Relaxed structures from a DFT study of the etch step (*O)3SiF + HF(g) + HF(g) → (*O)2SiF2 + *OH + HF(g) (HF breaking the Si-O back bond, with a second HF as the proton's relay) on amorphous SiO2 with 1.4 free OH per nm²

They can include metastable forms, forms that only their symmetry keeps from distorting, and reference structures, such as a clean host or a free molecule. Many lattices were held, and may come from another functional. Learned potentials proposed many of the starting structures, and made any amorphous part.

A slab (2 F, 8 H, 57 O and 29 Si atoms), relaxed in r2SCAN+rVV10 with the first 34 atoms held:
96
Lattice="12.0481 0 0 -0.1842 12.0409 0 0 0 27.5" pbc="T T F"
H 6.495 8.504 6
H 1.397 2.37 6.221
H 5.891 4.253 6.189
H 11.44 11.547 6.235
O 0.269 11.591 6.618
O 0.771 2.226 6.933
O 8.161 3.645 7.092
H 10.633 4.226 7.212
Si 6.606 3.958 7.436
Si 6.571 8.685 7.449
Si 0.771 0.764 7.654
O 7.192 10.182 7.743
H 2.94 4.14 7.884
Si 9.444 3.98 8.027
O 5.941 2.668 8.148
O 7.549 7.546 8.092
O 5.076 8.57 8.086
O 2.237 0.405 8.21
O 6.488 5.182 8.481
O 9.145 0.083 8.704
O 11.695 0.874 8.784
O 9.067 5.368 8.81
O 3.884 10.753 8.875
O 9.703 2.679 8.951
Si 7.654 6.183 8.968
Si 7.948 10.878 9
Si 3.326 0.06 9.347
Si 10.2 1.178 9.301
Si 4.285 9.267 9.312
O 8.806 9.659 9.647
O 2.968 8.441 9.835
O 6.863 11.426 10.101
O 5.329 9.28 10.562
O 2.308 11.819 10.685
Si 2.956 4.301 9.367
O 4.472 1.15 9.647
Si 5.326 2.512 9.627
O 2.982 5.891 9.576
O 4.328 3.714 9.999
O 1.731 3.645 10.227
O 7.334 6.418 10.536
O 6.586 2.614 10.628
Si 2.843 7.064 10.65
O 10.468 1.094 10.875
Si 9.119 9.485 11.291
O 1.421 6.922 11.41
O 9.131 3.246 11.545
Si 7.712 2.489 11.749
O 4.1 7.118 11.685
Si 7.087 11.597 11.677
Si 1.328 3.36 11.787
O 8.973 7.945 11.795
O 10.541 10.072 11.813
O 8.127 0.917 11.871
Si 10.435 2.322 11.928
O 11.765 3.215 11.876
Si 5.035 8.434 11.942
Si 7.656 6.999 12.007
O 7.973 10.319 12.084
Si 2.028 0.303 12.165
O 2.011 1.945 12.237
O 6.434 7.926 12.54
O 0.357 11.801 12.544
O 5.799 11.874 12.622
O 1.731 4.675 12.707
Si 1.123 6.211 12.842
O 4.265 9.432 12.92
O 7.806 5.826 13.112
Si 11.329 10.711 13.104
O 7.142 2.922 13.166
O 11.586 6.031 13.173
O 2.915 11.755 13.234
O 10.22 1.626 13.351
O 0.132 9.526 13.823
O 1.682 7.284 13.945
Si 3.667 10.507 13.955
Si 9.306 0.566 14.22
O 10.236 11.37 14.172
Si 6.269 0.007 14.253
O 7.702 11.7 14.316
Si 10.877 5.989 14.622
Si 7.331 2.573 14.742
O 9.611 5.019 14.717
Si 8.019 5.392 14.683
Si 1.284 8.715 14.657
O 2.582 9.683 14.823
O 4.92 11.084 14.856
O 6.122 1.478 14.958
F 10.357 7.449 14.958
O 8.703 1.793 15.195
O 7.262 4.085 15.322
H 7.856 7.484 15.453
F 11.928 5.53 15.694
O 7.582 6.59 15.672
O 0.755 8.309 16.126
H 0.217 8.936 16.613

A slab (2 F, 8 H, 57 O and 29 Si atoms), relaxed in r2SCAN+rVV10 with the first 34 atoms held:
96
Lattice="12.0481 0 0 -0.1842 12.0409 0 0 0 27.5" pbc="T T F"
H 6.495 8.504 6
H 1.397 2.37 6.221
H 5.891 4.253 6.189
H 11.44 11.547 6.236
O 0.269 11.59 6.618
O 0.771 2.226 6.933
O 8.161 3.645 7.092
H 10.634 4.226 7.212
Si 6.606 3.958 7.436
Si 6.571 8.685 7.449
Si 0.771 0.764 7.654
O 7.192 10.182 7.744
H 2.94 4.14 7.884
Si 9.444 3.98 8.027
O 5.941 2.668 8.148
O 7.549 7.546 8.092
O 5.076 8.57 8.086
O 2.237 0.405 8.21
O 6.488 5.182 8.481
O 9.145 0.083 8.704
O 11.695 0.874 8.784
O 9.067 5.368 8.81
O 3.884 10.753 8.875
O 9.703 2.679 8.951
Si 7.654 6.183 8.968
Si 7.948 10.878 9
Si 3.326 0.06 9.346
Si 10.2 1.178 9.301
Si 4.285 9.267 9.312
O 8.806 9.659 9.647
O 2.968 8.441 9.835
O 6.863 11.426 10.101
O 5.329 9.28 10.562
O 2.308 11.819 10.685
Si 2.943 4.296 9.366
O 4.473 1.153 9.649
Si 5.324 2.519 9.629
O 2.947 5.884 9.594
O 4.32 3.719 9.995
O 1.719 3.615 10.21
O 7.344 6.417 10.538
O 6.575 2.642 10.644
Si 2.83 7.07 10.656
O 10.487 1.101 10.874
Si 9.119 9.491 11.292
O 1.406 6.948 11.428
O 9.141 3.252 11.536
Si 7.721 2.494 11.745
O 4.088 7.122 11.689
Si 7.091 11.604 11.674
O 8.132 0.924 11.832
Si 1.34 3.353 11.78
O 8.98 7.95 11.793
O 10.537 10.086 11.812
Si 10.441 2.323 11.928
O 11.772 3.227 11.9
Si 5.036 8.433 11.944
Si 7.666 7.004 12.009
O 7.969 10.322 12.084
Si 2.035 0.297 12.169
O 2.014 1.939 12.238
O 6.431 7.912 12.534
O 0.371 11.787 12.558
O 5.808 11.89 12.625
O 1.798 4.68 12.661
Si 1.17 6.206 12.853
O 4.276 9.431 12.929
O 7.824 5.821 13.104
Si 11.337 10.696 13.11
O 7.187 2.91 13.183
O 2.933 11.758 13.231
O 10.204 1.628 13.349
O 11.665 5.936 13.289
O 0.127 9.477 13.79
O 1.713 7.273 13.965
Si 3.673 10.508 13.96
Si 9.328 0.56 14.242
O 10.257 11.37 14.183
Si 6.28 0.011 14.255
O 7.716 11.715 14.303
O 9.642 4.741 14.547
Si 11.17 5.145 14.601
Si 8.126 5.327 14.624
Si 1.286 8.716 14.666
Si 7.359 2.563 14.761
F -0.005 3.861 14.849
O 2.576 9.695 14.822
O 4.928 11.091 14.858
O 6.141 1.479 14.973
O 8.727 1.783 15.233
O 7.288 4.09 15.33
O 7.985 6.641 15.552
F 11.404 6.059 15.882
O 0.779 8.46 16.172
H 0.216 7.694 16.32
H 7.901 6.532 16.502

A slab (2 F, 8 H, 57 O and 29 Si atoms), relaxed in r2SCAN+rVV10 with the first 34 atoms held:
96
Lattice="12.0481 0 0 -0.1842 12.0409 0 0 0 27.5" pbc="T T F"
H 6.495 8.504 6
H 1.397 2.37 6.221
H 5.891 4.253 6.189
H 11.44 11.547 6.235
O 0.269 11.591 6.618
O 0.771 2.226 6.933
O 8.161 3.645 7.092
H 10.633 4.226 7.212
Si 6.606 3.958 7.436
Si 6.571 8.685 7.449
Si 0.771 0.764 7.654
O 7.192 10.182 7.743
H 2.94 4.14 7.884
Si 9.444 3.98 8.027
O 5.941 2.668 8.148
O 7.549 7.546 8.092
O 5.076 8.57 8.086
O 2.237 0.405 8.21
O 6.488 5.182 8.481
O 9.145 0.083 8.704
O 11.695 0.874 8.784
O 9.067 5.368 8.81
O 3.884 10.753 8.875
O 9.703 2.679 8.951
Si 7.654 6.183 8.968
Si 7.948 10.878 9
Si 3.326 0.06 9.347
Si 10.2 1.178 9.301
Si 4.285 9.267 9.312
O 8.806 9.659 9.647
O 2.968 8.441 9.835
O 6.863 11.426 10.101
O 5.329 9.28 10.562
O 2.308 11.819 10.685
Si 2.951 4.3 9.369
O 4.472 1.151 9.647
Si 5.326 2.514 9.627
O 2.97 5.889 9.587
O 4.326 3.716 9.997
O 1.728 3.639 10.227
O 7.334 6.42 10.535
O 6.583 2.622 10.631
Si 2.841 7.068 10.656
O 10.47 1.095 10.875
Si 9.119 9.489 11.291
O 1.422 6.939 11.426
O 9.132 3.247 11.542
Si 7.713 2.49 11.749
O 4.102 7.12 11.687
Si 7.086 11.6 11.677
Si 1.327 3.359 11.789
O 8.976 7.948 11.796
O 10.538 10.081 11.811
O 8.127 0.919 11.862
Si 10.434 2.32 11.929
O 11.765 3.215 11.882
Si 5.039 8.435 11.943
Si 7.661 7 12.003
O 7.968 10.318 12.084
Si 2.029 0.301 12.168
O 2.01 1.944 12.24
O 6.438 7.922 12.542
O 0.361 11.796 12.551
O 5.799 11.879 12.623
O 1.73 4.68 12.703
Si 1.115 6.214 12.848
O 4.281 9.436 12.921
O 7.813 5.824 13.104
Si 11.328 10.708 13.108
O 7.153 2.922 13.17
O 11.571 6.004 13.163
O 2.92 11.753 13.233
O 10.213 1.63 13.354
O 0.116 9.505 13.812
O 1.629 7.275 13.98
Si 3.67 10.504 13.956
Si 9.308 0.565 14.229
O 10.233 11.37 14.17
Si 6.267 0.009 14.255
O 7.701 11.705 14.315
Si 10.925 5.88 14.632
Si 7.333 2.571 14.747
O 9.601 5.003 14.72
Si 8.012 5.39 14.675
Si 1.269 8.735 14.684
O 2.589 9.671 14.811
O 4.921 11.085 14.858
O 6.121 1.48 14.959
F 10.561 7.341 15.148
O 8.704 1.793 15.204
O 7.262 4.085 15.324
H 7.656 7.506 15.339
F -0.051 5.304 15.628
O 7.593 6.602 15.653
O 0.814 8.524 16.215
H -0.061 8.164 16.375
